Relaxed surfaces of Ti4Be2C5 (P-3m1)

Miller indices refer to the conventional cell with roughly a = 3.1 Å, c = 12.6 Å. A slab's termination, or an adsorbate's site, needn't be the most stable one. Unless it was free, the lattice is the bulk crystal's, which may come from another functional.

A (0001) slab (2 Be, 5 C and 4 Ti atoms), relaxed in r2SCAN:
11
Lattice="3.0561 0 0 -1.528 2.6467 0 0 0 25.9237" pbc="T T F"
Be 0 1.764 7.449
C 1.528 0.882 7.896
Ti 0 0 9.212
C 0 1.764 10.458
Ti 1.528 0.882 11.712
C 0 0 12.962
Ti 0 1.764 14.211
C 1.528 0.882 15.466
Ti 0 0 16.712
C 0 1.764 18.028
Be 1.528 0.882 18.475

A (01-13) slab (10 Be, 25 C and 20 Ti atoms), relaxed in r2SCAN:
55
Lattice="3.0561 0 0 -1.528 14.846 0 0 0 25.0971" pbc="T T F"
Be 1.528 6.404 7.551
C 0 7.297 7.79
Ti 1.528 8.853 7.946
C 0 10.384 7.921
Ti 1.528 11.897 8.078
C 0 13.426 8.054
Ti 0 0.103 8.228
C 1.528 1.623 8.203
C 1.528 4.716 8.336
Ti 0 3.147 8.369
Be 0 5.633 8.766
Be 0 7.731 9.602
C 1.528 8.687 10.027
Ti 0 10.279 10.112
C 1.528 11.786 10.155
Ti 0 13.326 10.257
C -1.528 14.844 10.302
Ti 1.528 1.524 10.404
C 0 3.061 10.439
Ti 1.528 4.594 10.543
C 0 6.158 10.591
Be 1.528 7.096 11.044
Be 1.528 9.159 11.823
C 0 10.1 12.265
Ti 1.528 11.689 12.325
C 0 13.205 12.397
C 1.528 1.415 12.549
Ti 1.528 14.736 12.478
Ti 0 2.941 12.619
C 1.528 4.472 12.7
Ti 0 5.988 12.772
C 1.528 7.577 12.832
Be 0 8.518 13.274
Be 0 10.581 14.053
C 1.528 11.519 14.506
Ti 0 13.083 14.554
Ti 1.528 1.307 14.693
C 1.528 14.616 14.659
C 0 2.833 14.795
Ti 1.528 4.351 14.84
C 0 5.891 14.942
Ti 1.528 7.398 14.986
C 0 8.99 15.07
Be 1.528 9.946 15.495
Be 1.528 12.044 16.332
Ti 1.528 14.53 16.728
C 0 12.961 16.761
C 1.528 1.208 16.894
Ti 0 2.728 16.869
C 1.528 4.251 17.043
Ti 0 5.78 17.019
C 1.528 7.293 17.176
Ti 0 8.824 17.151
C 1.528 10.38 17.307
Be 0 11.273 17.547

A (01-14) slab (12 Be, 30 C and 24 Ti atoms), relaxed in r2SCAN:
66
Lattice="3.0561 0 0 0 16.4145 0 0 0 25.941" pbc="T T F"
C 1.528 4.254 7.416
C 1.528 1.242 7.646
Ti 0 2.792 7.592
Be 0 5.187 7.66
C 1.528 14.677 7.92
Ti 0 16.208 7.883
Ti 0 13.201 8.147
C 1.528 11.691 8.19
Be 0 7.761 8.31
C 1.528 8.648 8.444
Ti 0 10.201 8.408
C 0 6.167 9.21
Ti 1.528 4.548 9.532
Be 1.528 7.12 9.626
C 0 3.026 9.665
Ti 1.528 1.505 9.846
C 0 16.399 9.958
Ti 1.528 14.899 10.124
Be 1.528 9.294 10.195
C 0 13.368 10.227
Ti 1.528 11.879 10.379
C 0 10.289 10.495
C 1.528 7.842 11.355
Ti 0 6.282 11.541
C 1.528 4.767 11.656
Be 0 8.839 11.693
Ti 0 3.231 11.819
C 1.528 1.699 11.966
Ti 0 0.19 12.12
Be 0 10.99 12.214
C 1.528 15.065 12.263
Ti 0 13.563 12.389
C 1.528 11.983 12.537
C 0 9.552 13.405
Ti 1.528 7.973 13.552
C 0 6.471 13.678
Be 1.528 10.546 13.727
Ti 1.528 4.931 13.821
C 0 3.422 13.975
Ti 1.528 1.89 14.122
Be 1.528 12.696 14.248
C 0 0.354 14.285
Ti 1.528 15.254 14.4
C 0 13.694 14.586
C 1.528 11.247 15.446
Ti 0 9.657 15.562
C 1.528 8.168 15.714
Be 0 12.241 15.747
Ti 0 6.636 15.817
C 1.528 5.136 15.983
Ti 0 3.616 16.095
C 1.528 2.095 16.276
Be 0 14.416 16.315
Ti 0 0.573 16.409
C 1.528 15.368 16.731
Ti 1.528 11.334 17.533
C 0 12.888 17.497
Be 1.528 13.774 17.631
Ti 1.528 8.335 17.794
C 0 9.844 17.751
C 0 6.858 18.021
Ti 1.528 5.328 18.058
Ti 1.528 2.329 18.349
C 0 3.879 18.295
Be 1.528 16.349 18.281
C 0 0.867 18.525
